Relaxed point defects in C2Nb3Al (P-3m1)

Each is one defect in a periodic cell, named by the atoms that it adds and removes. Nearby atoms may have rearranged, and its site needn't be the most stable one. Unless it was free, the lattice is the bulk crystal's, which may come from another functional.

One Al vacancy (Al11C24Nb36), relaxed in LDA:
71
Lattice="4.7335 8.1986 0 4.7335 -8.1986 0 0 -16.3973 -11.8854" pbc="T T T"
C 6.285 -21.874 -11.879
C 7.882 -19.107 -11.88
C 3.127 -16.4 -11.882
C 6.306 -16.391 -11.875
C 7.871 -13.673 -11.877
C 6.289 -10.916 -11.884
Nb 4.709 -22.693 -10.574
Nb 1.631 -17.35 -10.565
Nb 7.797 -17.345 -10.567
Nb 4.715 -17.2 -10.59
Nb 3.038 -14.635 -10.596
Nb 6.397 -14.628 -10.58
Nb 1.64 -11.881 -10.61
Nb 7.789 -11.883 -10.592
Nb 4.722 -11.727 -10.584
C 4.711 -20.965 -9.356
C 4.714 -15.493 -9.362
C 3.138 -12.753 -9.396
C 6.316 -12.754 -9.355
C 3.122 -18.185 -9.328
C 6.31 -18.194 -9.341
C 1.55 -15.494 -9.315
C 7.871 -15.479 -9.305
C 4.711 -10.028 -9.306
Nb 4.718 -19.125 -8.275
Nb 4.71 -13.668 -8.279
Nb 1.579 -13.623 -8.195
Nb 3.151 -16.372 -8.108
Nb 6.27 -16.387 -8.103
Nb 7.879 -13.627 -8.109
Nb 3.111 -10.982 -8.142
Nb 6.311 -10.95 -8.104
Nb 4.706 -8.212 -8.12
Al 6.553 -9.123 -5.951
Al 3.34 -3.502 -5.952
Al 4.731 -15.239 -5.922
Al 3.26 -13.194 -5.929
Al 6.06 -13.08 -5.929
Al 4.67 -10.802 -5.933
Al 2.489 -9.534 -5.941
Al 3.009 -7.066 -5.923
Al 5.614 -6.666 -5.937
Al 5.845 -3.757 -5.944
Al 4.556 -1.275 -5.944
Nb 4.705 -8.212 -3.754
Nb 3.149 -5.439 -3.764
Nb 1.577 -2.747 -3.769
Nb 3.162 0.028 -3.766
Nb 6.266 0.009 -3.772
Nb 6.316 -5.427 -3.678
Nb 7.837 -2.779 -3.732
Nb 4.711 -2.737 -3.594
Nb 4.715 2.74 -3.599
C 4.71 -6.388 -2.559
C 1.563 -0.906 -2.569
C 7.863 -0.916 -2.568
C 3.129 -3.647 -2.511
C 6.29 -3.641 -2.478
C 4.7 -0.889 -2.519
C 3.125 1.814 -2.518
C 6.328 1.827 -2.546
C 4.725 4.584 -2.532
Nb 4.71 -4.669 -1.278
Nb 1.65 -4.499 -1.283
Nb 7.794 -4.503 -1.264
Nb 3.037 -1.757 -1.294
Nb 6.386 -1.756 -1.29
Nb 4.718 0.822 -1.283
Nb 1.63 0.947 -1.3
Nb 7.796 0.953 -1.309
Nb 4.717 6.296 -1.307
